Relaxed structures from a DFT study of Ti on Si's site at the C core of the basal 30° Shockley partial in SiC (P63mc)

They can include metastable forms and reference structures, such as a clean host or a free molecule. Learned potentials proposed many of the starting structures, and made any amorphous part.

The defect in the dipole's cell (C448Si447Ti), relaxed in r2SCAN:
896
Lattice="19.1785 -20.1684 -0.681 18.2296 20.1684 0.7312 0 0 12.3107" pbc="T T T"
Si 17.151 0.31 0.036
Si 20.819 -2.2 0.136
C 15.401 -0.331 0.093
Si 11.908 0.251 0.061
C 17.266 -17.957 0.189
Si 20.829 -17.332 0.191
C 20.883 -15.442 0.247
C 20.897 -5.353 0.244
Si 19.106 -4.729 0.231
C 19.054 -2.834 0.161
C 24.433 -2.8 0.187
Si 15.494 -2.22 0.196
Si 26.209 -2.137 0.198
C 15.55 -15.434 0.284
Si 19.11 -14.809 0.258
C 19.139 -12.913 0.29
C 24.497 -12.924 0.314
Si 15.584 -12.288 0.324
Si 20.923 -12.289 0.291
C 15.592 -10.403 0.325
C 20.931 -10.398 0.303
Si 17.369 -9.772 0.302
Si 22.713 -9.762 0.324
C 17.362 -7.879 0.285
C 22.706 -7.86 0.318
Si 15.583 -7.261 0.299
Si 20.918 -7.244 0.285
C 15.563 -5.376 0.273
Si 13.783 -4.757 0.311
Si 24.473 -4.696 0.28
C 13.745 -2.865 0.276
Si 10.252 -2.31 0.332
C 13.805 -12.903 0.364
C 10.257 -10.39 0.427
C 26.286 -10.4 0.386
Si 12.037 -9.774 0.375
C 12.033 -7.892 0.356
Si 10.253 -7.285 0.416
Si 26.285 -7.211 0.393
C 10.25 -5.413 0.419
C 26.281 -5.299 0.36
Si 28.07 -9.767 0.453
C 28.066 -7.855 0.479
Si 8.48 -4.784 0.491
Si 29.895 -4.699 0.544
C 8.489 -2.903 0.527
C 31.673 -5.35 0.597
C 29.939 -2.802 0.604
Si 4.995 -2.222 0.643
Si 8.659 0.244 0.565
C 3.217 -2.845 0.661
Si 31.753 -2.192 0.689
C 5.069 -0.328 0.739
C 31.879 -0.297 0.835
Si 3.32 0.312 0.77
Si 35.418 0.321 0.835
Si 30.142 0.344 0.91
C 3.417 2.202 0.868
Si 7.036 2.798 0.924
C 8.819 2.116 1.018
C 30.202 2.242 1.025
Si 33.737 2.845 0.96
C 7.082 4.692 0.995
Si 5.296 5.342 0.963
Si 7.108 7.865 1.041
Si 28.48 2.972 1.142
Si 10.707 5.309 1.136
Si 32.016 5.375 1.069
C 10.697 7.223 1.134
C 28.491 4.828 1.164
Si 26.711 5.421 1.242
C 26.709 7.298 1.232
Si 12.477 7.858 1.214
Si 28.488 7.905 1.172
C 12.467 9.757 1.22
Si 24.927 10.399 1.227
C 24.928 12.281 1.221
Si 12.472 12.923 1.25
C 25 2.252 1.317
C 12.508 4.686 1.275
C 23.184 4.753 1.325
Si 16.082 5.35 1.337
Si 21.406 5.373 1.346
C 16.055 7.246 1.29
C 21.385 7.265 1.312
Si 17.83 7.876 1.309
Si 23.155 7.897 1.286
C 17.819 9.765 1.295
C 23.15 9.776 1.266
Si 14.25 10.391 1.265
Si 19.597 10.399 1.293
C 14.254 12.292 1.283
C 19.603 12.292 1.299
Si 17.827 12.915 1.308
Si 23.158 12.908 1.268
C 17.852 14.805 1.338
C 23.173 14.791 1.297
Si 16.08 15.438 1.338
Si 21.409 15.43 1.334
Si 25.075 0.353 1.439
C 19.713 2.215 1.433
Si 12.578 2.783 1.391
Si 17.927 2.837 1.435
Si 23.226 2.865 1.375
C 17.87 4.726 1.365
C 16.13 17.334 1.398
Si 17.92 17.963 1.414
C 23.344 -0.297 1.529
Si 19.811 0.32 1.539
C 14.385 2.191 1.454
C 17.999 19.859 1.491
C 18.064 -0.322 1.58
Si 14.468 0.298 1.613
C 19.926 -17.959 1.716
Si 18.162 -17.329 1.736
C 16.396 -2.847 1.735
C 21.731 -2.822 1.697
Si 18.153 -2.21 1.689
Si 23.502 -2.182 1.691
C 12.678 -0.361 1.706
C 18.212 -15.439 1.792
Si 16.444 -14.805 1.823
Si 21.788 -14.814 1.795
C 21.816 -12.915 1.828
Si 18.25 -12.29 1.834
C 18.259 -10.401 1.84
Si 20.038 -9.767 1.838
C 14.695 -7.88 1.847
C 20.031 -7.872 1.825
Si 18.248 -7.253 1.817
C 18.226 -5.365 1.782
C 23.582 -5.334 1.821
Si 16.443 -4.74 1.794
Si 21.783 -4.718 1.777
C 27.207 -2.721 1.817
Si 12.835 -2.239 1.811
C 16.469 -12.912 1.854
Si 12.923 -12.275 1.914
Si 23.604 -12.292 1.85
C 12.927 -10.397 1.906
C 23.608 -10.395 1.869
Si 14.702 -9.771 1.867
Si 25.393 -9.758 1.915
C 25.387 -7.847 1.922
Si 12.913 -7.266 1.883
Si 23.597 -7.23 1.862
C 12.895 -5.379 1.867
Si 11.114 -4.757 1.941
Si 27.191 -4.654 1.905
C 11.069 -2.829 1.946
Si 9.364 -9.774 1.974
C 9.362 -7.898 1.96
Si 7.589 -7.276 2.019
Si 28.965 -7.224 2.035
C 7.598 -5.4 2.04
C 28.975 -5.318 2.052
Si 5.838 -4.75 2.1
Si 7.665 -2.259 2.108
Si 29.051 -2.159 2.144
Si 32.581 -4.722 2.16
C 5.876 -2.856 2.156
C 32.631 -2.825 2.227
Si 2.345 -2.209 2.211
C 7.827 -0.364 2.18
Si 34.43 -2.201 2.265
C 2.415 -0.314 2.287
Si 0.663 0.319 2.311
Si 6.021 0.29 2.266
Si 27.636 0.55 2.348
C 34.518 -0.306 2.363
Si 32.76 0.329 2.4
C 6.116 2.178 2.434
Si 4.336 2.821 2.423
C 29.274 -0.293 2.455
C 32.843 2.219 2.494
C 4.389 4.714 2.485
Si 9.798 2.739 2.618
Si 31.091 2.861 2.566
C 9.796 4.653 2.632
C 31.124 4.75 2.614
Si 8.001 5.312 2.558
C 8.009 7.224 2.584
C 27.621 2.369 2.706
Si 29.37 5.419 2.695
C 29.376 7.296 2.703
Si 9.794 7.854 2.658
C 9.787 9.759 2.683
Si 11.57 10.394 2.749
Si 25.853 2.918 2.826
C 25.828 4.791 2.799
Si 13.403 5.333 2.812
Si 24.056 5.397 2.847
C 13.38 7.234 2.769
C 24.044 7.282 2.822
Si 15.158 7.867 2.817
Si 20.495 7.884 2.849
Si 25.818 7.904 2.778
C 15.146 9.76 2.81
C 20.487 9.77 2.831
C 25.816 9.778 2.758
Si 16.927 10.395 2.831
Si 22.263 10.402 2.81
C 11.57 12.301 2.774
C 16.932 12.291 2.843
C 22.267 12.29 2.809
Si 15.153 12.916 2.832
Si 20.495 12.914 2.838
C 11.623 2.136 2.911
C 22.36 2.23 2.934
C 15.2 4.716 2.881
C 20.53 4.736 2.898
Si 18.749 5.361 2.897
C 18.723 7.255 2.855
C 15.178 14.808 2.862
C 20.515 14.801 2.867
Si 18.748 15.435 2.886
C 18.793 17.329 2.942
C 26.056 -0.247 2.992
Si 22.449 0.335 3.049
C 17.056 2.206 2.989
Si 15.264 2.827 2.972
Si 20.582 2.847 2.958
C 15.413 -0.336 3.142
C 20.703 -0.312 3.097
Si 17.158 0.31 3.097
C 19.052 -2.834 3.242
Si 20.817 -2.199 3.216
C 17.265 -17.957 3.266
Si 20.83 -17.333 3.266
C 20.884 -15.442 3.324
Si 19.11 -14.809 3.335
C 15.565 -5.377 3.347
C 20.897 -5.354 3.323
Si 19.105 -4.729 3.31
C 13.747 -2.87 3.336
C 24.449 -2.787 3.263
Si 15.496 -2.224 3.263
Si 26.237 -2.118 3.282
Si 11.8 0.254 3.3
C 15.551 -15.434 3.361
C 13.805 -12.903 3.441
C 19.139 -12.913 3.368
C 24.498 -12.923 3.39
Si 15.584 -12.288 3.4
Si 20.923 -12.289 3.368
C 15.592 -10.403 3.399
C 20.931 -10.398 3.38
Si 17.369 -9.772 3.379
Si 22.713 -9.763 3.402
C 12.033 -7.892 3.433
C 17.362 -7.879 3.361
C 22.705 -7.862 3.396
Si 15.583 -7.262 3.376
Si 20.918 -7.244 3.363
C 26.283 -5.299 3.436
Si 13.785 -4.76 3.385
Si 24.48 -4.689 3.357
C 10.256 -10.389 3.505
C 26.287 -10.403 3.463
Si 12.037 -9.774 3.451
Si 28.07 -9.767 3.531
Si 10.253 -7.286 3.484
Si 26.285 -7.211 3.47
C 10.248 -5.415 3.489
C 28.067 -7.855 3.556
Si 8.476 -4.79 3.579
Si 29.893 -4.7 3.627
C 8.475 -2.916 3.637
Si 10.23 -2.316 3.593
C 31.672 -5.351 3.675
C 3.218 -2.845 3.732
C 29.935 -2.803 3.694
Si 4.997 -2.222 3.712
Si 31.747 -2.187 3.774
C 5.079 -0.326 3.78
Si 3.324 0.312 3.826
Si 8.597 0.266 3.828
C 31.859 -0.293 3.932
Si 35.42 0.321 3.912
C 3.421 2.201 3.941
Si 30.102 0.352 4.005
Si 7.035 2.804 4.011
Si 33.737 2.846 4.037
Si 5.297 5.343 4.04
C 8.816 2.142 4.075
C 30.204 2.24 4.109
C 7.081 4.696 4.072
Si 32.017 5.375 4.146
Si 7.111 7.861 4.118
C 10.221 -0.506 4.154
Si 28.475 2.928 4.229
C 28.486 4.803 4.245
Si 10.703 5.301 4.204
C 10.693 7.214 4.205
C 12.507 4.69 4.341
Si 26.713 5.415 4.32
C 26.71 7.295 4.31
Si 12.475 7.854 4.29
Si 28.487 7.907 4.25
C 12.466 9.755 4.298
C 23.15 9.777 4.343
Si 14.249 10.39 4.342
Si 24.927 10.4 4.304
C 24.929 12.282 4.297
Si 12.472 12.923 4.328
Si 23.158 12.909 4.343
C 25 2.261 4.391
Si 12.546 2.797 4.441
Si 23.227 2.866 4.45
C 17.869 4.726 4.445
C 23.184 4.754 4.402
Si 16.081 5.351 4.416
Si 21.407 5.374 4.424
C 16.055 7.247 4.369
C 21.385 7.265 4.39
Si 17.83 7.877 4.387
Si 23.155 7.897 4.363
C 17.819 9.766 4.373
Si 19.597 10.399 4.371
C 14.253 12.291 4.361
C 19.603 12.292 4.377
Si 17.827 12.915 4.386
C 17.852 14.804 4.416
C 23.173 14.792 4.369
Si 16.08 15.438 4.416
Si 21.409 15.431 4.408
Si 25.115 0.37 4.499
C 14.366 2.192 4.508
C 19.712 2.215 4.514
Si 17.926 2.836 4.517
C 16.131 17.333 4.475
Si 17.92 17.963 4.491
C 23.365 -0.289 4.589
Si 19.802 0.32 4.62
C 17.999 19.858 4.569
C 18.047 -0.321 4.662
Si 14.542 0.297 4.671
C 19.926 -17.961 4.791
Si 18.162 -17.33 4.813
C 16.386 -2.843 4.815
C 21.736 -2.82 4.772
Si 18.146 -2.21 4.768
Si 23.507 -2.174 4.764
C 12.851 -0.366 4.756
C 18.212 -15.44 4.869
Si 16.443 -14.805 4.901
Si 21.786 -14.811 4.873
C 16.469 -12.912 4.932
C 21.815 -12.913 4.905
Si 18.25 -12.289 4.911
Si 23.604 -12.294 4.928
C 18.258 -10.401 4.917
C 23.609 -10.396 4.947
Si 14.707 -9.777 4.944
Si 20.037 -9.768 4.916
C 14.706 -7.894 4.925
C 20.029 -7.872 4.903
Si 18.246 -7.253 4.895
Si 23.598 -7.23 4.938
C 12.928 -5.419 4.944
C 18.223 -5.364 4.86
C 23.583 -5.335 4.895
Si 16.438 -4.738 4.873
Si 21.785 -4.716 4.853
C 27.198 -2.731 4.898
Si 12.876 -2.261 4.882
Si 12.924 -12.274 4.99
C 12.928 -10.396 4.983
Si 25.393 -9.76 4.992
C 9.365 -7.89 5.039
C 25.388 -7.847 4.999
Si 12.93 -7.287 4.961
Si 11.155 -4.838 5.015
Si 27.189 -4.658 4.983
C 11.169 -3.008 5.016
Si 9.366 -9.771 5.052
Si 7.588 -7.279 5.098
Si 28.965 -7.225 5.113
C 7.589 -5.406 5.12
C 28.973 -5.321 5.131
Si 5.827 -4.757 5.178
Si 32.582 -4.724 5.237
C 5.842 -2.871 5.235
Si 7.601 -2.252 5.189
Si 29.022 -2.148 5.223
C 32.636 -2.828 5.303
Si 2.351 -2.21 5.287
Si 34.432 -2.201 5.341
C 7.612 -0.358 5.277
C 2.432 -0.314 5.361
C 34.525 -0.307 5.438
Si 0.67 0.317 5.387
Si 5.925 0.302 5.356
C 29.161 -0.263 5.516
Si 32.772 0.331 5.469
C 6.095 2.187 5.51
Si 4.327 2.831 5.5
C 32.847 2.221 5.572
Si 31.095 2.864 5.64
C 4.385 4.72 5.562
Si 8.001 5.31 5.636
Si 9.8 2.74 5.678
C 9.797 4.653 5.705
C 31.126 4.752 5.691
C 8.008 7.222 5.663
Si 9.793 7.849 5.734
C 27.592 2.373 5.779
Si 29.371 5.421 5.764
C 13.376 7.229 5.846
C 29.377 7.297 5.778
C 9.787 9.755 5.76
C 25.816 9.78 5.835
Si 11.569 10.392 5.827
C 10.243 -0.516 5.894
Si 25.839 2.929 5.901
C 25.823 4.798 5.879
Si 13.396 5.326 5.891
Si 24.053 5.401 5.925
C 18.724 7.256 5.932
C 24.043 7.285 5.9
Si 15.156 7.866 5.895
Si 20.496 7.885 5.927
Si 25.818 7.905 5.854
C 15.144 9.759 5.888
C 20.487 9.771 5.909
Si 16.926 10.394 5.909
Si 22.263 10.403 5.887
C 11.569 12.3 5.852
C 16.932 12.291 5.92
C 22.268 12.291 5.886
Si 15.153 12.915 5.909
Si 20.496 12.915 5.915
C 15.178 14.806 5.939
C 20.517 14.802 5.944
C 25.949 -0.285 6.048
C 11.639 2.155 5.97
C 22.365 2.23 6.011
Si 15.239 2.823 6.043
Si 20.585 2.847 6.035
C 15.193 4.714 5.958
C 20.532 4.736 5.975
Si 18.751 5.362 5.974
Si 18.749 15.436 5.963
C 18.795 17.33 6.019
Si 22.461 0.335 6.117
Si 27.59 0.554 6.142
C 17.04 2.206 6.066
C 15.399 -0.33 6.249
C 20.712 -0.312 6.17
Si 11.868 0.264 6.206
Si 17.15 0.311 6.193
C 17.266 -17.957 6.344
Si 20.825 -17.332 6.343
C 19.055 -2.834 6.317
C 24.433 -2.8 6.342
Si 20.82 -2.2 6.291
C 15.55 -15.434 6.44
C 20.882 -15.442 6.401
Si 19.109 -14.808 6.413
C 19.138 -12.913 6.445
Si 20.923 -12.289 6.446
C 17.362 -7.879 6.44
Si 20.918 -7.244 6.44
C 15.563 -5.376 6.428
C 20.898 -5.353 6.399
Si 19.107 -4.729 6.386
Si 24.474 -4.696 6.435
C 13.743 -2.863 6.432
Si 15.494 -2.22 6.352
Si 26.209 -2.137 6.354
C 13.804 -12.903 6.519
C 24.499 -12.927 6.468
Si 15.583 -12.288 6.48
C 15.592 -10.403 6.48
C 20.931 -10.398 6.458
C 26.287 -10.403 6.54
Si 12.037 -9.775 6.531
Si 17.368 -9.772 6.457
Si 22.713 -9.762 6.479
C 12.033 -7.893 6.511
C 22.706 -7.861 6.473
Si 15.582 -7.261 6.454
Si 26.284 -7.211 6.548
C 26.281 -5.299 6.515
Si 13.782 -4.756 6.467
Si 10.248 -2.319 6.487
C 10.257 -10.391 6.582
Si 28.07 -9.767 6.608
C 28.066 -7.855 6.634
Si 10.253 -7.286 6.571
C 10.25 -5.414 6.574
Si 8.479 -4.788 6.645
Si 29.895 -4.699 6.699
C 8.485 -2.911 6.679
Si 8.659 0.242 6.731
C 31.673 -5.351 6.752
C 3.216 -2.846 6.815
C 29.939 -2.801 6.759
Si 4.993 -2.224 6.797
Si 31.753 -2.192 6.845
C 5.064 -0.33 6.889
Si 3.317 0.312 6.922
C 31.879 -0.297 6.991
Si 35.418 0.321 6.99
C 3.411 2.202 7.015
Si 30.142 0.344 7.065
C 8.837 2.11 7.118
Si 7.037 2.785 7.08
Si 33.737 2.845 7.115
C 7.086 4.683 7.148
Si 5.299 5.338 7.117
C 30.202 2.242 7.18
Si 32.016 5.375 7.224
Si 7.11 7.86 7.196
Si 28.48 2.972 7.298
C 28.491 4.828 7.319
Si 10.696 5.295 7.284
C 10.69 7.21 7.283
Si 28.488 7.905 7.328
C 12.497 4.684 7.426
Si 26.711 5.421 7.397
C 16.055 7.246 7.445
C 26.709 7.298 7.388
Si 12.473 7.852 7.367
Si 23.155 7.897 7.441
C 12.465 9.753 7.375
C 23.15 9.776 7.421
Si 14.249 10.389 7.42
Si 19.597 10.399 7.449
Si 24.927 10.399 7.382
C 14.253 12.291 7.439
C 24.928 12.28 7.376
Si 12.472 12.923 7.405
Si 23.158 12.907 7.422
C 25.001 2.252 7.473
Si 12.521 2.788 7.527
Si 23.227 2.865 7.53
C 17.869 4.726 7.52
C 23.185 4.753 7.48
Si 16.081 5.35 7.491
Si 21.407 5.373 7.502
C 21.386 7.265 7.468
Si 17.83 7.876 7.464
C 17.819 9.765 7.45
C 19.603 12.292 7.454
Si 17.827 12.915 7.463
C 17.852 14.804 7.493
C 23.172 14.79 7.451
Si 16.08 15.438 7.493
Si 21.408 15.43 7.488
Si 25.075 0.353 7.594
C 14.341 2.19 7.591
C 19.712 2.215 7.587
Si 17.925 2.837 7.588
C 16.13 17.333 7.553
Si 17.92 17.963 7.569
C 17.999 19.859 7.646
C 18.064 -0.323 7.734
C 23.345 -0.298 7.685
Si 19.811 0.32 7.694
Si 18.153 -2.211 7.844
Si 23.502 -2.182 7.847
Si 14.454 0.298 7.762
C 19.925 -17.959 7.87
Si 18.162 -17.329 7.891
C 18.212 -15.439 7.947
Si 21.787 -14.814 7.95
C 18.227 -5.365 7.937
Si 16.443 -4.74 7.949
Si 21.783 -4.718 7.932
C 16.397 -2.848 7.889
C 21.732 -2.823 7.853
C 12.663 -0.351 7.853
Si 16.444 -14.805 7.978
C 16.469 -12.912 8.009
C 21.815 -12.915 7.982
Si 18.25 -12.289 7.989
Si 23.603 -12.293 8.005
C 18.259 -10.401 7.995
C 23.608 -10.396 8.024
Si 14.702 -9.771 8.022
Si 20.038 -9.768 7.994
C 14.694 -7.881 8.002
C 20.031 -7.872 7.98
Si 12.913 -7.267 8.038
Si 18.248 -7.253 7.972
Si 23.597 -7.23 8.017
C 12.894 -5.38 8.021
C 23.582 -5.334 7.976
C 27.207 -2.721 7.973
Si 12.829 -2.235 7.963
Si 12.923 -12.275 8.069
C 12.927 -10.398 8.061
Si 9.364 -9.774 8.13
Si 25.392 -9.759 8.069
C 9.362 -7.898 8.116
C 25.387 -7.847 8.076
Si 11.114 -4.759 8.096
Si 27.191 -4.654 8.06
C 11.066 -2.832 8.102
Si 7.589 -7.277 8.175
Si 28.965 -7.224 8.191
C 7.596 -5.402 8.195
C 28.975 -5.318 8.207
Si 5.835 -4.754 8.255
Si 32.581 -4.723 8.315
C 5.869 -2.862 8.31
Si 7.657 -2.271 8.257
Si 29.052 -2.16 8.3
C 7.807 -0.389 8.321
C 32.631 -2.825 8.382
Si 2.344 -2.209 8.366
Si 34.43 -2.201 8.42
C 2.415 -0.314 8.441
Si 6.01 0.284 8.415
C 34.519 -0.306 8.518
Si 0.662 0.319 8.466
Si 27.636 0.55 8.504
C 29.274 -0.293 8.61
Si 32.761 0.329 8.556
C 6.089 2.173 8.572
C 32.843 2.219 8.65
Si 4.323 2.82 8.569
C 4.386 4.714 8.638
Si 31.091 2.861 8.721
Si 7.995 5.308 8.715
C 8.006 7.221 8.741
Si 9.753 2.715 8.754
C 9.786 4.639 8.785
C 31.124 4.75 8.77
Si 29.37 5.419 8.85
Si 9.791 7.851 8.809
C 9.786 9.757 8.837
C 27.621 2.369 8.861
C 13.378 7.23 8.922
C 29.376 7.296 8.859
Si 25.818 7.904 8.933
C 25.816 9.777 8.914
Si 11.569 10.392 8.904
C 11.569 12.3 8.929
Si 25.853 2.918 8.982
C 15.195 4.713 9.031
C 25.829 4.791 8.955
Si 13.399 5.328 8.965
Si 24.056 5.397 9.003
C 18.723 7.255 9.01
C 24.044 7.282 8.978
Si 15.156 7.866 8.972
Si 20.495 7.884 9.004
C 15.145 9.759 8.965
C 20.487 9.77 8.986
Si 16.926 10.394 8.986
Si 22.262 10.402 8.965
C 16.932 12.291 8.998
C 22.267 12.29 8.965
Si 15.152 12.915 8.987
Si 20.495 12.914 8.993
C 15.178 14.807 9.017
C 20.515 14.801 9.022
Si 18.748 15.435 9.041
C 26.056 -0.247 9.147
C 11.595 2.134 9.082
C 17.048 2.205 9.135
C 22.36 2.23 9.088
Si 15.252 2.823 9.111
Si 20.581 2.847 9.112
C 20.53 4.736 9.053
Si 18.749 5.361 9.051
C 18.792 17.329 9.097
Si 17.155 0.309 9.248
Si 22.449 0.335 9.205
C 15.409 -0.337 9.29
C 20.703 -0.312 9.252
C 17.267 -17.957 9.422
Si 20.829 -17.333 9.422
C 19.052 -2.834 9.397
C 24.449 -2.787 9.419
Si 15.495 -2.225 9.415
Si 20.817 -2.199 9.371
Si 26.237 -2.118 9.437
C 15.551 -15.434 9.517
C 20.883 -15.442 9.479
Si 19.11 -14.809 9.491
C 19.138 -12.913 9.523
C 24.495 -12.922 9.545
Si 20.923 -12.289 9.523
C 20.931 -10.398 9.535
Si 17.369 -9.772 9.534
C 17.362 -7.88 9.516
Si 15.583 -7.262 9.532
Si 20.918 -7.244 9.518
C 15.564 -5.377 9.502
C 20.897 -5.354 9.478
Si 13.784 -4.76 9.538
Si 19.105 -4.729 9.465
Si 24.48 -4.69 9.512
C 13.746 -2.871 9.485
Si 11.791 0.248 9.455
C 13.805 -12.903 9.597
Si 15.584 -12.288 9.556
C 15.592 -10.403 9.555
C 26.286 -10.4 9.617
Si 12.037 -9.774 9.607
Si 22.713 -9.763 9.557
C 12.033 -7.892 9.588
C 22.705 -7.862 9.551
Si 10.253 -7.287 9.639
Si 26.285 -7.211 9.625
C 10.248 -5.416 9.645
C 26.283 -5.299 9.591
C 10.256 -10.389 9.66
Si 28.07 -9.768 9.686
C 28.067 -7.855 9.711
Si 8.475 -4.792 9.735
Si 10.227 -2.316 9.748
C 31.672 -5.351 9.831
Si 29.893 -4.7 9.782
C 8.471 -2.919 9.791
C 29.935 -2.803 9.849
C 3.217 -2.845 9.887
Si 4.995 -2.224 9.867
Si 31.747 -2.187 9.929
C 5.075 -0.329 9.936
Si 8.565 0.236 9.953
Si 3.322 0.311 9.982
C 31.859 -0.293 10.087
Si 35.42 0.321 10.068
C 8.707 2.081 10.126
C 3.418 2.202 10.095
Si 6.995 2.793 10.146
Si 30.102 0.352 10.16
Si 33.737 2.846 10.192
C 7.074 4.692 10.228
Si 5.294 5.344 10.195
C 10.21 -0.501 10.306
C 30.204 2.24 10.264
Si 32.017 5.375 10.302
Si 7.107 7.864 10.273
Si 28.475 2.928 10.385
C 28.486 4.803 10.401
Si 10.701 5.304 10.357
C 10.694 7.219 10.354
Si 12.476 7.855 10.443
Si 28.487 7.907 10.406
C 25 2.261 10.547
C 12.507 4.686 10.499
Si 26.713 5.415 10.475
C 16.054 7.245 10.523
C 21.385 7.265 10.545
C 26.71 7.295 10.465
Si 17.829 7.876 10.542
Si 23.155 7.897 10.518
C 12.466 9.755 10.453
C 17.819 9.765 10.528
C 23.15 9.777 10.499
Si 14.25 10.39 10.498
Si 19.597 10.398 10.527
Si 24.927 10.4 10.459
C 14.253 12.291 10.516
C 19.603 12.292 10.532
C 24.929 12.282 10.453
Si 12.472 12.923 10.483
Si 17.827 12.915 10.541
Si 23.158 12.908 10.499
C 23.172 14.79 10.525
Si 12.57 2.792 10.603
Si 23.227 2.866 10.605
C 17.868 4.724 10.598
C 23.184 4.754 10.557
Si 16.08 5.347 10.569
Si 21.407 5.373 10.579
C 17.852 14.804 10.571
Si 16.08 15.438 10.571
Si 21.408 15.43 10.564
C 16.131 17.333 10.631
Si 17.92 17.963 10.647
C 23.365 -0.289 10.745
Si 25.115 0.37 10.655
C 14.383 2.187 10.654
C 19.71 2.215 10.666
Si 17.922 2.834 10.666
C 18 19.859 10.725
C 18.045 -0.321 10.815
Si 14.544 0.292 10.821
Si 19.801 0.319 10.773
C 19.928 -17.96 10.949
C 21.735 -2.82 10.928
Si 18.145 -2.21 10.922
Si 23.507 -2.174 10.919
C 12.855 -0.38 10.901
Si 18.163 -17.33 10.969
C 18.213 -15.44 11.025
Si 21.785 -14.811 11.029
C 18.223 -5.364 11.015
Si 16.437 -4.738 11.027
Si 21.785 -4.716 11.009
C 16.385 -2.843 10.968
Si 12.878 -2.268 11.033
Si 16.444 -14.805 11.056
C 16.469 -12.912 11.087
C 21.814 -12.913 11.061
Si 12.924 -12.274 11.146
Si 18.25 -12.289 11.067
Si 23.603 -12.292 11.083
C 12.928 -10.396 11.139
C 18.258 -10.401 11.073
C 23.609 -10.395 11.103
Si 14.707 -9.777 11.1
Si 20.037 -9.768 11.071
Si 25.393 -9.758 11.147
C 14.705 -7.893 11.08
C 20.029 -7.872 11.058
Si 12.93 -7.286 11.116
Si 18.246 -7.253 11.05
Si 23.598 -7.23 11.093
C 12.928 -5.418 11.099
C 23.583 -5.334 11.05
Si 27.189 -4.658 11.138
C 27.198 -2.731 11.054
Si 9.366 -9.77 11.208
C 9.365 -7.89 11.194
C 25.388 -7.846 11.154
Si 11.153 -4.836 11.171
C 11.167 -3.005 11.172
Si 7.588 -7.278 11.254
Si 28.965 -7.225 11.269
C 7.59 -5.405 11.277
C 28.973 -5.322 11.286
Si 5.826 -4.758 11.334
Si 7.597 -2.257 11.345
Si 32.582 -4.724 11.392
C 5.839 -2.873 11.391
Si 2.352 -2.209 11.444
Si 29.022 -2.148 11.379
C 7.607 -0.368 11.434
C 32.636 -2.828 11.458
Si 34.432 -2.201 11.496
C 2.434 -0.314 11.519
Si 0.671 0.317 11.544
Si 5.922 0.3 11.512
C 34.525 -0.306 11.593
Si 32.773 0.331 11.625
C 29.161 -0.262 11.671
C 6.087 2.186 11.669
C 32.847 2.221 11.727
Si 4.323 2.831 11.658
C 4.383 4.721 11.718
Ti 9.857 2.693 11.761
Si 31.095 2.864 11.795
C 31.126 4.752 11.846
Si 7.993 5.32 11.793
C 7.999 7.232 11.817
C 27.592 2.373 11.934
C 9.791 4.733 11.879
Si 29.371 5.421 11.919
C 29.377 7.297 11.933
Si 9.792 7.846 11.89
C 9.787 9.755 11.915
C 10.254 -0.495 12.039
C 25.823 4.798 12.034
Si 13.399 5.327 12.049
C 13.376 7.23 12.001
Si 15.156 7.865 12.05
Si 25.818 7.905 12.01
C 15.145 9.759 12.043
C 25.816 9.78 11.991
Si 11.569 10.393 11.982
Si 22.263 10.402 12.043
C 11.569 12.3 12.007
C 22.268 12.291 12.043
Si 25.838 2.929 12.056
C 15.195 4.711 12.113
C 20.531 4.736 12.13
Si 18.749 5.36 12.128
Si 24.052 5.401 12.08
C 18.723 7.255 12.087
C 24.043 7.285 12.055
Si 20.495 7.884 12.082
C 20.487 9.77 12.064
Si 16.926 10.394 12.064
C 16.932 12.291 12.076
Si 15.153 12.915 12.064
Si 20.496 12.915 12.071
C 15.179 14.807 12.094
C 20.517 14.802 12.1
Si 18.749 15.436 12.119
C 25.949 -0.285 12.203
C 11.794 2.114 12.172
C 17.047 2.205 12.22
C 22.364 2.23 12.165
Si 15.251 2.821 12.2
Si 20.583 2.847 12.189
C 18.796 17.331 12.175
C 20.71 -0.312 12.324
Si 22.46 0.335 12.272
Si 27.59 0.554 12.297
